Relaxed structures from a DFT study of Si at the Σ3 (112)[1-10] symmetric tilt grain boundary in fcc Al

They can include metastable forms and reference structures, such as a clean host or a free molecule. Learned potentials proposed many of the starting structures, and made any amorphous part.

A periodic cell (127 Al and 1 Si atoms), relaxed in r2SCAN with the first 16 atoms held:
128
Lattice="5.6493 6.9189 0 -5.6493 6.9189 0 0 0 26.7754" pbc="T T T"
Al -3.531 4.851 0.653
Al -0.706 4.851 0.653
Al 2.118 4.851 0.653
Al -0.706 11.77 0.653
Al -2.118 2.657 1.684
Al 0.706 2.657 1.684
Al -2.118 9.576 1.684
Al 0.706 9.576 1.684
Al -4.943 6.509 25.64
Al -2.118 6.509 25.64
Al 0.706 6.509 25.64
Al 3.531 6.509 25.64
Al -0.706 1.928 26.274
Al -3.531 8.847 26.274
Al -0.706 8.847 26.274
Al 2.118 8.847 26.274
Al -3.534 7.242 2.229
Al -0.708 7.241 2.23
Al 2.116 7.242 2.228
Al 4.94 7.242 2.232
Al -2.122 4.981 3.155
Al 0.702 4.982 3.156
Al 3.526 4.983 3.156
Al 0.701 11.902 3.155
Al -0.709 2.656 4.056
Al 2.115 2.656 4.058
Al -0.709 9.576 4.057
Al 2.116 9.574 4.056
Al -4.951 7.263 4.776
Al -2.127 7.263 4.775
Al 0.699 7.262 4.775
Al 3.522 7.263 4.776
Al -3.544 4.966 5.616
Al -0.718 4.967 5.615
Al 2.107 4.967 5.615
Al -0.719 11.886 5.616
Al -2.136 2.644 6.466
Al 0.686 2.646 6.467
Al -2.136 9.564 6.467
Al 0.688 9.563 6.467
Al -3.554 7.257 7.264
Al -0.727 7.256 7.262
Al 2.096 7.258 7.265
Al 4.921 7.257 7.265
Al -2.146 4.949 8.065
Al 3.505 4.949 8.067
Al 0.681 4.95 8.067
Al 0.679 11.869 8.068
Al -0.734 2.64 8.901
Al 2.091 2.641 8.9
Al -0.733 9.561 8.905
Al 2.09 9.561 8.9
Al -4.975 7.247 9.746
Al 3.498 7.248 9.747
Al -2.152 7.252 9.745
Al 0.674 7.251 9.746
Al -3.569 4.95 10.503
Al -0.741 4.95 10.494
Al 2.084 4.951 10.504
Al -0.742 11.865 10.511
Al -2.151 2.636 11.33
Al 0.671 2.633 11.329
Al -2.153 9.562 11.335
Al 0.676 9.562 11.335
Al -3.569 7.271 12.279
Al -0.745 7.281 12.281
Al 2.077 7.27 12.276
Al 4.903 7.258 12.282
Al -2.162 4.936 12.896
Al 0.662 4.93 12.894
Al 3.494 4.921 12.932
Al 0.653 11.842 12.935
Al 0.662 2.029 14.049
Al 3.487 8.945 14.05
Al -2.161 8.985 14.053
Al 0.663 8.98 14.051
Al -0.753 4.224 15.081
Al 2.06 4.22 15.087
Si -0.758 11.134 15.083
Al 2.08 11.14 15.086
Al -4.994 6.532 15.574
Al 3.494 6.534 15.58
Al -2.162 6.565 15.582
Al 0.663 6.567 15.583
Al -0.747 1.878 16.52
Al -3.575 8.804 16.523
Al -0.749 8.821 16.514
Al 2.078 8.804 16.525
Al -2.158 4.208 17.432
Al 0.664 4.206 17.433
Al -2.151 11.126 17.407
Al 0.655 11.13 17.406
Al -3.563 6.519 18.123
Al -0.742 6.528 18.121
Al 2.083 6.518 18.12
Al 4.908 6.521 18.127
Al 0.677 1.891 18.974
Al -2.148 8.817 18.974
Al 0.673 8.818 18.972
Al 3.497 8.813 18.974
Al -0.736 4.217 19.836
Al 2.095 4.217 19.829
Al -0.735 11.136 19.826
Al 2.086 11.136 19.828
Al -4.965 6.526 20.624
Al -2.14 6.527 20.622
Al 0.685 6.527 20.623
Al 3.508 6.525 20.623
Al -0.73 1.916 21.428
Al -3.552 8.835 21.429
Al -0.728 8.832 21.429
Al 2.098 8.832 21.429
Al -2.13 4.225 22.27
Al 0.695 4.224 22.27
Al -2.129 11.143 22.268
Al 0.693 11.142 22.27
Al -3.541 6.532 23.106
Al -0.716 6.532 23.108
Al 2.11 6.533 23.105
Al 4.932 6.533 23.106
Al 0.698 1.914 23.86
Al -2.126 8.831 23.86
Al 0.699 8.831 23.862
Al 3.523 8.832 23.86
Al -0.706 4.224 24.698
Al 2.117 4.224 24.696
Al -0.707 11.142 24.696
Al 2.118 11.143 24.698

A periodic cell (127 Al and 1 Si atoms), relaxed in r2SCAN with the first 16 atoms held:
128
Lattice="5.6493 6.9189 0 -5.6493 6.9189 0 0 0 26.7754" pbc="T T T"
Al -3.531 4.851 0.653
Al -0.706 4.851 0.653
Al 2.118 4.851 0.653
Al -0.706 11.77 0.653
Al -2.118 2.657 1.684
Al 0.706 2.657 1.684
Al -2.118 9.576 1.684
Al 0.706 9.576 1.684
Al -4.943 6.509 25.64
Al -2.118 6.509 25.64
Al 0.706 6.509 25.64
Al 3.531 6.509 25.64
Al -0.706 1.928 26.274
Al -3.531 8.847 26.274
Al -0.706 8.847 26.274
Al 2.118 8.847 26.274
Al -3.534 7.241 2.224
Al -0.708 7.241 2.224
Al 2.115 7.241 2.22
Al 4.939 7.24 2.221
Al -2.122 4.983 3.149
Al 0.702 4.983 3.149
Al 3.526 4.984 3.148
Al 0.703 11.902 3.151
Al -0.709 2.655 4.053
Al 2.115 2.657 4.052
Al -0.708 9.576 4.051
Al 2.116 9.575 4.051
Al -4.952 7.263 4.765
Al -2.125 7.264 4.764
Al 0.699 7.265 4.765
Al 3.522 7.263 4.762
Al -3.542 4.968 5.606
Al -0.716 4.969 5.606
Al 2.109 4.969 5.604
Al -0.718 11.886 5.605
Al -2.135 2.646 6.457
Al 0.691 2.646 6.46
Al -2.135 9.564 6.459
Al 0.688 9.565 6.459
Al -3.552 7.259 7.252
Al -0.726 7.259 7.251
Al 2.098 7.257 7.251
Al 4.923 7.256 7.251
Al 0.681 4.948 8.054
Al -2.143 4.951 8.053
Al 3.506 4.95 8.057
Al 0.68 11.868 8.053
Al -0.732 2.638 8.889
Al 2.099 2.643 8.9
Al -0.74 9.562 8.901
Al 2.09 9.559 8.891
Al -4.973 7.248 9.726
Al 0.676 7.248 9.728
Al -2.149 7.259 9.731
Al 3.5 7.25 9.731
Al -3.56 4.946 10.475
Al -0.742 4.943 10.473
Al 2.083 4.95 10.485
Al -0.738 11.871 10.484
Al 0.666 2.63 11.311
Al 3.499 9.548 11.319
Al 0.683 9.551 11.309
Al -2.15 9.584 11.365
Al -3.575 7.272 12.237
Al -0.736 7.274 12.236
Al 2.092 7.245 12.265
Al 4.894 7.242 12.27
Si 3.486 4.932 12.825
Al -2.16 4.935 12.879
Al 0.668 4.924 12.869
Al 0.658 11.845 12.868
Al 0.671 2.023 14.034
Al 0.66 8.939 14.034
Al 3.492 8.928 14.048
Al -2.16 8.855 14.079
Al 2.108 4.221 15.014
Al -0.785 11.139 15.013
Al -0.744 4.215 15.062
Al 2.067 11.133 15.06
Al -4.994 6.544 15.585
Al -2.16 6.529 15.633
Al 0.675 6.542 15.585
Al 3.489 6.559 15.643
Al -0.744 1.894 16.531
Al -3.577 8.811 16.531
Al -0.741 8.81 16.528
Al 2.072 8.812 16.529
Al -2.16 4.205 17.427
Al 0.678 4.212 17.412
Al -2.16 11.127 17.412
Al 0.654 11.129 17.409
Al -3.57 6.525 18.139
Al -0.736 6.524 18.14
Al 2.082 6.525 18.147
Al 4.907 6.525 18.147
Al 0.676 1.902 18.982
Al -2.149 8.818 18.982
Al 0.676 8.82 18.983
Al 3.5 8.822 18.985
Al -0.73 4.224 19.833
Al 2.094 4.221 19.833
Al -0.735 11.139 19.833
Al 2.088 11.141 19.831
Al -4.962 6.529 20.632
Al -2.138 6.528 20.627
Al 0.687 6.53 20.632
Al 3.51 6.531 20.631
Al -0.727 1.919 21.433
Al -3.55 8.835 21.433
Al -0.726 8.834 21.433
Al 2.097 8.838 21.433
Al -2.129 4.227 22.271
Al 0.697 4.226 22.273
Al -2.127 11.146 22.272
Al 0.695 11.144 22.273
Al -3.538 6.534 23.109
Al -0.715 6.534 23.108
Al 2.113 6.535 23.111
Al 4.935 6.536 23.111
Al 0.699 1.915 23.864
Al -2.124 8.834 23.862
Al 0.7 8.834 23.864
Al 3.523 8.835 23.863
Al -0.708 4.226 24.7
Al 2.12 4.225 24.699
Al -0.704 11.143 24.698
Al 2.119 11.144 24.7

A periodic cell (127 Al and 1 Si atoms), relaxed in r2SCAN with the first 16 atoms held:
128
Lattice="5.6493 6.9189 0 -5.6493 6.9189 0 0 0 26.7754" pbc="T T T"
Al -3.531 4.851 0.653
Al -0.706 4.851 0.653
Al 2.118 4.851 0.653
Al -0.706 11.77 0.653
Al -2.118 2.657 1.684
Al 0.706 2.657 1.684
Al -2.118 9.576 1.684
Al 0.706 9.576 1.684
Al -4.943 6.509 25.64
Al -2.118 6.509 25.64
Al 0.706 6.509 25.64
Al 3.531 6.509 25.64
Al -0.706 1.928 26.274
Al -3.531 8.847 26.274
Al -0.706 8.847 26.274
Al 2.118 8.847 26.274
Al -3.535 7.242 2.22
Al -0.707 7.242 2.222
Al 2.114 7.244 2.224
Al 4.938 7.243 2.222
Al -2.123 4.987 3.15
Al 0.7 4.988 3.15
Al 3.525 4.988 3.15
Al 0.701 11.904 3.149
Al -0.712 2.661 4.053
Al 2.116 2.661 4.051
Al -0.711 9.579 4.051
Al 2.115 9.579 4.052
Al -4.953 7.27 4.763
Al -2.127 7.269 4.762
Al 0.696 7.267 4.763
Al 3.522 7.269 4.768
Al -3.543 4.974 5.604
Al -0.719 4.974 5.603
Al 2.105 4.974 5.605
Al -0.718 11.893 5.606
Al -2.137 2.652 6.461
Al 0.688 2.653 6.46
Al -2.135 9.572 6.46
Al 0.688 9.573 6.457
Al -3.549 7.267 7.25
Al -0.729 7.268 7.249
Al 2.095 7.268 7.254
Al 4.925 7.265 7.253
Al -2.144 4.961 8.056
Al 0.68 4.956 8.055
Al 3.505 4.959 8.052
Al 0.684 11.878 8.053
Al -0.728 2.652 8.895
Al 2.098 2.654 8.894
Al -0.738 9.573 8.89
Al 2.09 9.572 8.895
Al -4.973 7.265 9.732
Al -2.149 7.267 9.732
Al 0.675 7.264 9.727
Al 3.501 7.263 9.726
Al -3.564 4.953 10.476
Al -0.74 4.958 10.477
Al 2.087 4.962 10.468
Al -0.745 11.873 10.471
Al -2.151 2.651 11.31
Al 0.702 2.655 11.321
Si -2.148 9.578 11.255
Al 0.643 9.576 11.321
Al -3.562 7.295 12.22
Al -0.75 7.294 12.22
Al 2.084 7.276 12.239
Al 4.9 7.276 12.239
Al 3.488 4.88 12.845
Al -2.16 4.946 12.877
Al 0.661 4.964 12.878
Al 0.668 11.879 12.875
Al 0.667 2.001 14.037
Al 0.668 8.924 14.034
Al 3.492 8.934 14.031
Al -2.157 8.955 13.977
Al -0.748 4.208 15.059
Al 2.076 4.21 15.052
Al -0.751 11.133 15.053
Al 2.074 11.129 15.059
Al -4.984 6.542 15.601
Al -2.16 6.546 15.596
Al 0.666 6.542 15.595
Al 3.489 6.545 15.596
Al -0.747 1.884 16.526
Al -3.567 8.801 16.516
Al -0.752 8.803 16.513
Al 2.077 8.802 16.526
Al -2.158 4.204 17.425
Al 0.668 4.203 17.425
Al -2.159 11.123 17.42
Al 0.665 11.122 17.424
Al -3.564 6.521 18.136
Al -0.741 6.519 18.137
Al 2.083 6.518 18.137
Al 4.907 6.518 18.136
Al 0.679 1.894 18.977
Al -2.148 8.812 18.977
Al 0.675 8.81 18.978
Al 3.501 8.812 18.979
Al -0.732 4.216 19.834
Al 2.092 4.215 19.833
Al -0.733 11.134 19.833
Al 2.093 11.135 19.834
Al -4.961 6.524 20.628
Al -2.138 6.523 20.628
Al 0.686 6.524 20.629
Al 3.51 6.525 20.627
Al -0.726 1.913 21.43
Al -3.549 8.831 21.431
Al -0.726 8.831 21.432
Al 2.098 8.831 21.431
Al -2.128 4.22 22.273
Al 0.697 4.223 22.272
Al -2.128 11.14 22.271
Al 0.696 11.142 22.271
Al -3.539 6.531 23.109
Al -0.714 6.53 23.109
Al 2.109 6.532 23.109
Al 4.935 6.532 23.109
Al 0.7 1.913 23.864
Al -2.124 8.832 23.863
Al 0.699 8.83 23.863
Al 3.524 8.832 23.863
Al -0.706 4.222 24.698
Al 2.12 4.224 24.699
Al -0.707 11.142 24.698
Al 2.118 11.141 24.697

A periodic cell (127 Al and 1 Si atoms), relaxed in r2SCAN with the first 16 atoms held:
128
Lattice="5.6493 6.9189 0 -5.6493 6.9189 0 0 0 26.7754" pbc="T T T"
Al -3.531 4.851 0.653
Al -0.706 4.851 0.653
Al 2.118 4.851 0.653
Al -0.706 11.77 0.653
Al -2.118 2.657 1.684
Al 0.706 2.657 1.684
Al -2.118 9.576 1.684
Al 0.706 9.576 1.684
Al -4.943 6.509 25.64
Al -2.118 6.509 25.64
Al 0.706 6.509 25.64
Al 3.531 6.509 25.64
Al -0.706 1.928 26.274
Al -3.531 8.847 26.274
Al -0.706 8.847 26.274
Al 2.118 8.847 26.274
Al -3.535 7.246 2.221
Al -0.709 7.246 2.222
Al 2.116 7.247 2.221
Al 4.939 7.248 2.22
Al 0.699 11.912 3.149
Al -2.123 4.99 3.151
Al 0.702 4.99 3.151
Al 3.524 4.991 3.15
Al -0.709 2.669 4.053
Al 2.116 2.67 4.053
Al -0.711 9.589 4.053
Al 2.114 9.587 4.052
Al -4.951 7.279 4.764
Al -2.128 7.279 4.765
Al 0.695 7.278 4.765
Al 3.521 7.279 4.764
Al -3.543 4.986 5.608
Al -0.717 4.986 5.609
Al 2.106 4.988 5.608
Al -0.719 11.906 5.607
Al -2.136 2.668 6.46
Al 0.691 2.668 6.463
Al -2.137 9.588 6.462
Al 0.684 9.585 6.462
Al 2.095 7.283 7.248
Al 4.923 7.283 7.248
Al -3.55 7.282 7.253
Al -0.729 7.281 7.252
Al -2.143 4.978 8.058
Al 0.681 4.977 8.057
Al 3.506 4.976 8.055
Al 0.678 11.893 8.058
Al -0.733 2.672 8.889
Al 2.099 2.671 8.907
Al -0.743 9.59 8.904
Al 2.088 9.59 8.888
Al -4.973 7.28 9.725
Al -2.15 7.294 9.742
Al 0.671 7.28 9.722
Al 3.5 7.282 9.715
Al -3.568 4.979 10.487
Al -0.737 4.98 10.489
Al 2.087 4.977 10.49
Al -0.746 11.895 10.489
Al -2.15 2.672 11.314
Al 0.683 2.679 11.323
Al 0.664 9.598 11.322
Al -2.152 9.608 11.409
Al -0.754 7.309 12.25
Al 2.067 7.328 12.212
Al 4.922 7.327 12.211
Al -3.554 7.309 12.257
Al -2.161 4.964 12.891
Al 0.673 4.984 12.897
Al 3.489 5.074 12.899
Al 0.658 11.903 12.897
Al 0.691 1.989 14.049
Al 0.644 8.906 14.05
Al 3.492 8.911 14.046
Si -2.153 8.845 14.115
Al 2.096 4.157 15.03
Al -0.773 11.071 15.028
Al -0.747 4.189 15.057
Al 2.071 11.105 15.056
Al -4.993 6.508 15.6
Al -2.159 6.539 15.559
Al 0.674 6.507 15.609
Al 3.49 6.509 15.616
Al -0.747 1.859 16.524
Al -3.574 8.774 16.532
Al -0.74 8.773 16.532
Al 2.08 8.778 16.525
Al -2.158 4.182 17.418
Al 0.671 4.18 17.409
Al -2.159 11.097 17.412
Al 0.664 11.1 17.41
Al -3.562 6.494 18.127
Al -0.746 6.493 18.125
Al 2.081 6.495 18.136
Al 4.911 6.495 18.137
Al 0.678 1.872 18.979
Al -2.148 8.789 18.979
Al 0.678 8.791 18.979
Al 3.501 8.792 18.977
Al -0.731 4.197 19.83
Al 2.093 4.196 19.828
Al -0.733 11.116 19.826
Al 2.088 11.116 19.829
Al -4.961 6.51 20.622
Al -2.139 6.506 20.626
Al 0.685 6.506 20.627
Al 3.509 6.508 20.626
Al -0.727 1.899 21.43
Al -3.551 8.817 21.431
Al -0.728 8.815 21.431
Al 2.098 8.817 21.43
Al -2.129 4.21 22.271
Al 0.697 4.21 22.269
Al -2.13 11.129 22.269
Al 0.694 11.129 22.269
Al -3.54 6.522 23.105
Al -0.715 6.521 23.108
Al 2.109 6.522 23.107
Al 4.934 6.522 23.105
Al 0.699 1.905 23.862
Al -2.126 8.823 23.862
Al 0.699 8.823 23.863
Al 3.525 8.823 23.863
Al -0.705 4.218 24.696
Al 2.118 4.219 24.696
Al -0.706 11.137 24.698
Al 2.117 11.136 24.697

A periodic cell (127 Al and 1 Si atoms), relaxed in r2SCAN with the first 16 atoms held:
128
Lattice="5.6493 6.9189 0 -5.6493 6.9189 0 0 0 26.7754" pbc="T T T"
Al -3.531 4.851 0.653
Al -0.706 4.851 0.653
Al 2.118 4.851 0.653
Al -0.706 11.77 0.653
Al -2.118 2.657 1.684
Al 0.706 2.657 1.684
Al -2.118 9.576 1.684
Al 0.706 9.576 1.684
Al -4.943 6.509 25.64
Al -2.118 6.509 25.64
Al 0.706 6.509 25.64
Al 3.531 6.509 25.64
Al -0.706 1.928 26.274
Al -3.531 8.847 26.274
Al -0.706 8.847 26.274
Al 2.118 8.847 26.274
Al -3.533 7.256 2.201
Al -0.709 7.255 2.201
Al 2.116 7.256 2.203
Al 4.941 7.254 2.2
Al -2.124 5.017 3.142
Al 0.702 5.016 3.142
Al 3.525 5.017 3.143
Al 0.699 11.936 3.143
Al -0.71 2.715 4.048
Al 2.113 2.716 4.049
Al -0.712 9.634 4.049
Al 2.113 9.634 4.049
Al -4.955 7.331 4.741
Al -2.127 7.332 4.741
Al 0.695 7.33 4.74
Al 3.52 7.33 4.74
Al -3.543 5.053 5.599
Al -0.719 5.052 5.597
Al 2.105 5.051 5.597
Al -0.718 11.97 5.599
Al -2.134 2.747 6.458
Al 0.691 2.747 6.456
Al -2.135 9.666 6.459
Al 0.692 9.666 6.459
Al -3.547 7.37 7.22
Al -0.723 7.37 7.221
Al 2.097 7.371 7.218
Al 4.925 7.367 7.215
Al -2.138 5.072 8.05
Al 0.686 5.073 8.05
Al 3.508 5.071 8.054
Al 0.688 11.987 8.054
Al -0.729 2.788 8.903
Al 2.094 2.781 8.903
Al -0.727 9.703 8.898
Al 2.1 9.702 8.902
Al -4.97 7.405 9.656
Al -2.137 7.403 9.67
Al 0.675 7.405 9.67
Al 3.508 7.408 9.658
Al -3.557 5.102 10.493
Al -0.735 5.105 10.494
Al 2.087 5.102 10.49
Al -0.734 12.016 10.491
Al -2.143 2.851 11.371
Al 0.678 2.854 11.373
Al -2.142 9.745 11.36
Al 0.675 9.742 11.364
Si -0.741 7.473 12.035
Al 4.91 7.448 12.082
Al -3.574 7.454 12.065
Al 2.097 7.457 12.067
Al 3.488 5.195 12.922
Al -2.141 5.277 12.936
Al 0.656 5.275 12.938
Al 0.673 12.12 12.926
Al 0.668 1.795 14.083
Al -2.15 8.666 14.057
Al 0.66 8.663 14.054
Al 3.494 8.716 14.083
Al 2.075 4.036 14.945
Al -0.749 4.056 14.944
Al -0.748 10.938 14.939
Al 2.077 10.956 14.945
Al -4.99 6.365 15.668
Al -2.168 6.367 15.681
Al 0.67 6.368 15.681
Al 3.492 6.367 15.666
Al -0.746 1.753 16.541
Al -3.571 8.67 16.535
Al -0.748 8.662 16.53
Al 2.079 8.669 16.534
Al -2.159 4.077 17.374
Al 0.667 4.076 17.373
Al -2.158 10.995 17.369
Al 0.664 10.995 17.369
Al -3.569 6.4 18.159
Al -0.742 6.399 18.157
Al 2.088 6.4 18.158
Al 4.907 6.4 18.154
Al 0.679 1.795 18.985
Al -2.146 8.714 18.983
Al 0.678 8.714 18.983
Al 3.503 8.714 18.985
Al -0.731 4.124 19.813
Al 2.094 4.123 19.81
Al -0.733 11.042 19.81
Al 2.092 11.043 19.81
Al -4.963 6.443 20.631
Al -2.137 6.442 20.631
Al 0.689 6.441 20.632
Al 3.514 6.442 20.63
Al -0.722 1.843 21.432
Al -3.548 8.763 21.43
Al -0.724 8.763 21.431
Al 2.099 8.763 21.431
Al -2.125 4.164 22.263
Al 0.702 4.164 22.263
Al -2.125 11.083 22.263
Al 0.699 11.084 22.263
Al -3.535 6.487 23.106
Al -0.709 6.487 23.107
Al 2.114 6.486 23.107
Al 4.939 6.488 23.108
Al 0.703 1.876 23.863
Al -2.121 8.795 23.863
Al 0.703 8.794 23.863
Al 3.527 8.793 23.863
Al -0.701 4.204 24.695
Al 2.122 4.204 24.697
Al -0.703 11.123 24.695
Al 2.121 11.123 24.695

A periodic cell (127 Al and 1 Si atoms), relaxed in r2SCAN with the first 16 atoms held:
128
Lattice="5.6493 6.9189 0 -5.6493 6.9189 0 0 0 26.7754" pbc="T T T"
Al -3.531 4.851 0.653
Al -0.706 4.851 0.653
Al 2.118 4.851 0.653
Al -0.706 11.77 0.653
Al -2.118 2.657 1.684
Al 0.706 2.657 1.684
Al -2.118 9.576 1.684
Al 0.706 9.576 1.684
Al -4.943 6.509 25.64
Al -2.118 6.509 25.64
Al 0.706 6.509 25.64
Al 3.531 6.509 25.64
Al -0.706 1.928 26.274
Al -3.531 8.847 26.274
Al -0.706 8.847 26.274
Al 2.118 8.847 26.274
Al -3.534 7.243 2.21
Al -0.712 7.244 2.214
Al 2.117 7.245 2.213
Al 4.94 7.244 2.208
Al -2.124 4.991 3.145
Al 0.7 4.99 3.145
Al 3.527 4.991 3.144
Al 0.702 11.908 3.146
Al -0.711 2.667 4.047
Al 2.115 2.667 4.047
Al -0.709 9.585 4.048
Al 2.114 9.586 4.048
Al -4.952 7.276 4.753
Al -2.127 7.274 4.754
Al 0.698 7.277 4.755
Al 3.521 7.277 4.754
Al -3.543 4.981 5.601
Al -0.72 4.983 5.6
Al 2.106 4.984 5.599
Al -0.719 11.902 5.598
Al -2.137 2.664 6.454
Al 0.687 2.664 6.453
Al -2.135 9.582 6.452
Al 0.689 9.582 6.453
Al -3.552 7.275 7.24
Al -0.729 7.277 7.239
Al 2.097 7.279 7.24
Al 4.92 7.278 7.239
Al -2.144 4.971 8.05
Al 0.677 4.971 8.046
Al 3.504 4.972 8.046
Al 0.681 11.889 8.046
Al -0.737 2.667 8.888
Al 2.091 2.665 8.883
Al -0.733 9.584 8.882
Al 2.092 9.586 8.887
Al -4.975 7.278 9.707
Al -2.151 7.273 9.713
Al 0.672 7.277 9.708
Al 3.499 7.281 9.71
Al -3.566 4.974 10.482
Al -0.741 4.972 10.483
Al 2.079 4.971 10.471
Al -0.738 11.891 10.47
Al -2.152 2.674 11.341
Al 0.671 2.672 11.317
Al -2.152 9.582 11.311
Al 0.672 9.591 11.319
Al -3.571 7.301 12.228
Al -0.743 7.302 12.227
Al 2.077 7.298 12.206
Al 4.908 7.299 12.203
Al -2.162 4.986 12.9
Al 0.668 4.975 12.904
Al 3.49 4.953 12.864
Al 0.658 11.894 12.905
Al 0.663 2.006 14.052
Al 3.489 8.78 14.11
Al -2.159 8.925 14.051
Al 0.67 8.922 14.051
Al -0.758 4.179 15.059
Al 2.098 4.237 15.072
Al 2.08 11.098 15.059
Al -0.772 11.151 15.071
Al -5.005 6.536 15.609
Al -2.161 6.527 15.617
Al 0.682 6.531 15.612
Si 3.495 6.524 15.833
Al -3.572 8.794 16.527
Al -0.746 8.797 16.529
Al -0.742 1.869 16.554
Al 2.075 8.792 16.556
Al -2.157 4.194 17.425
Al 0.67 4.199 17.42
Al -2.156 11.095 17.445
Al 0.665 11.114 17.423
Al -3.567 6.51 18.137
Al -0.738 6.508 18.138
Al 2.081 6.508 18.164
Al 4.915 6.51 18.164
Al 0.684 1.889 18.988
Al -2.146 8.797 18.986
Al 0.675 8.804 18.986
Al 3.502 8.81 18.994
Al -0.73 4.208 19.835
Al 2.093 4.207 19.844
Al -0.733 11.128 19.842
Al 2.09 11.13 19.835
Al -4.959 6.517 20.641
Al -2.139 6.515 20.632
Al 0.685 6.518 20.642
Al 3.511 6.517 20.633
Al -0.726 1.908 21.438
Al -3.55 8.826 21.439
Al -0.727 8.826 21.441
Al 2.097 8.826 21.439
Al -2.131 4.22 22.274
Al 0.696 4.218 22.278
Al -2.128 11.138 22.278
Al 0.698 11.134 22.278
Al -3.537 6.527 23.11
Al -0.716 6.527 23.114
Al 2.112 6.526 23.114
Al 4.933 6.527 23.115
Al 0.7 1.908 23.867
Al -2.125 8.828 23.868
Al 0.701 8.827 23.867
Al 3.523 8.829 23.866
Al -0.707 4.221 24.699
Al 2.119 4.221 24.701
Al -0.705 11.139 24.702
Al 2.119 11.14 24.7

A periodic cell (128 Al and 1 Si atoms), relaxed in r2SCAN with the first 16 atoms held:
129
Lattice="5.6493 6.9189 0 -5.6493 6.9189 0 0 0 26.7754" pbc="T T T"
Al -3.531 4.851 0.653
Al -0.706 4.851 0.653
Al 2.118 4.851 0.653
Al -0.706 11.77 0.653
Al -2.118 2.657 1.684
Al 0.706 2.657 1.684
Al -2.118 9.576 1.684
Al 0.706 9.576 1.684
Al -4.943 6.509 25.64
Al -2.118 6.509 25.64
Al 0.706 6.509 25.64
Al 3.531 6.509 25.64
Al -0.706 1.928 26.274
Al -3.531 8.847 26.274
Al -0.706 8.847 26.274
Al 2.118 8.847 26.274
Al -3.536 7.243 2.164
Al -0.709 7.246 2.164
Al 2.114 7.244 2.157
Al 4.941 7.244 2.169
Al -2.124 5.002 3.115
Al 0.701 5.002 3.119
Al 3.527 4.999 3.118
Al 0.702 11.916 3.118
Al -0.711 2.68 4.023
Al 2.117 2.675 4.018
Al -0.71 9.596 4.022
Al 2.113 9.597 4.022
Al -4.948 7.286 4.697
Al -2.131 7.288 4.696
Al 0.695 7.29 4.694
Al 3.522 7.29 4.693
Al -3.542 4.995 5.552
Al -0.721 4.995 5.552
Al 2.108 4.997 5.551
Al -0.716 11.911 5.554
Al -2.137 2.679 6.408
Al 0.69 2.673 6.402
Al -2.135 9.595 6.404
Al 0.69 9.597 6.408
Al -3.552 7.286 7.178
Al -0.743 7.292 7.152
Al 2.098 7.293 7.151
Al 4.937 7.288 7.152
Al -2.15 4.979 7.993
Al 0.679 4.978 7.983
Al 3.511 4.982 7.983
Al 0.69 11.9 7.994
Al -0.73 2.682 8.819
Al 2.09 2.671 8.822
Al -0.736 9.603 8.819
Al 2.094 9.593 8.842
Al 0.631 7.286 9.548
Al 3.547 7.292 9.546
Al -4.964 7.283 9.642
Al -2.157 7.28 9.644
Al -3.562 4.993 10.44
Al -0.741 4.996 10.409
Al 2.088 4.972 10.394
Al -0.737 11.92 10.409
Al 0.683 2.648 11.238
Al -2.155 9.565 11.237
Al -2.122 2.727 11.272
Al 0.646 9.649 11.274
Al 2.087 7.405 11.767
Al -0.741 7.315 12.125
Al 4.916 7.321 12.129
Al -3.56 7.313 12.181
Al 0.635 4.876 12.799
Al 3.531 4.865 12.797
Al -2.147 5.009 12.879
Al 0.665 11.928 12.877
Al 0.677 2.003 14.029
Si 2.098 6.679 14.047
Al -2.146 8.926 14.032
Al 0.652 8.935 14.026
Al 3.533 8.938 14.025
Al -0.735 4.235 15.067
Al 2.083 4.208 15.082
Al -0.743 11.149 15.069
Al 2.085 11.124 15.056
Al -4.953 6.552 15.669
Al -2.164 6.551 15.672
Al 0.551 6.531 15.95
Al 3.639 6.534 15.954
Al -0.709 1.926 16.57
Al -3.557 8.813 16.558
Al -0.752 8.842 16.571
Al 2.091 8.824 16.588
Al -2.148 4.224 17.45
Al 0.686 4.211 17.476
Al -2.152 11.129 17.474
Al 0.678 11.143 17.451
Al -3.555 6.534 18.194
Al -0.771 6.535 18.294
Al 2.097 6.536 18.262
Al 4.968 6.532 18.291
Al 0.695 1.915 19.034
Al -2.146 8.83 19.035
Al 0.684 8.836 19.034
Al 3.515 8.84 19.034
Al -0.727 4.22 19.88
Al 2.101 4.23 19.882
Al -0.717 11.137 19.883
Al 2.101 11.151 19.873
Al -4.941 6.532 20.696
Al -2.144 6.535 20.699
Al 0.692 6.535 20.701
Al 3.521 6.531 20.703
Al -0.715 1.92 21.474
Al -3.543 8.845 21.475
Al -0.721 8.84 21.473
Al 2.104 8.844 21.471
Al -2.126 4.23 22.303
Al 0.702 4.23 22.305
Al -2.12 11.146 22.306
Al 0.7 11.145 22.303
Al -3.532 6.536 23.149
Al -0.711 6.538 23.141
Al 2.115 6.537 23.145
Al 4.943 6.534 23.143
Al 0.705 1.916 23.885
Al -2.12 8.837 23.886
Al 0.703 8.838 23.884
Al 3.529 8.839 23.887
Al -0.704 4.227 24.714
Al 2.125 4.224 24.716
Al -0.703 11.143 24.716
Al 2.121 11.148 24.718
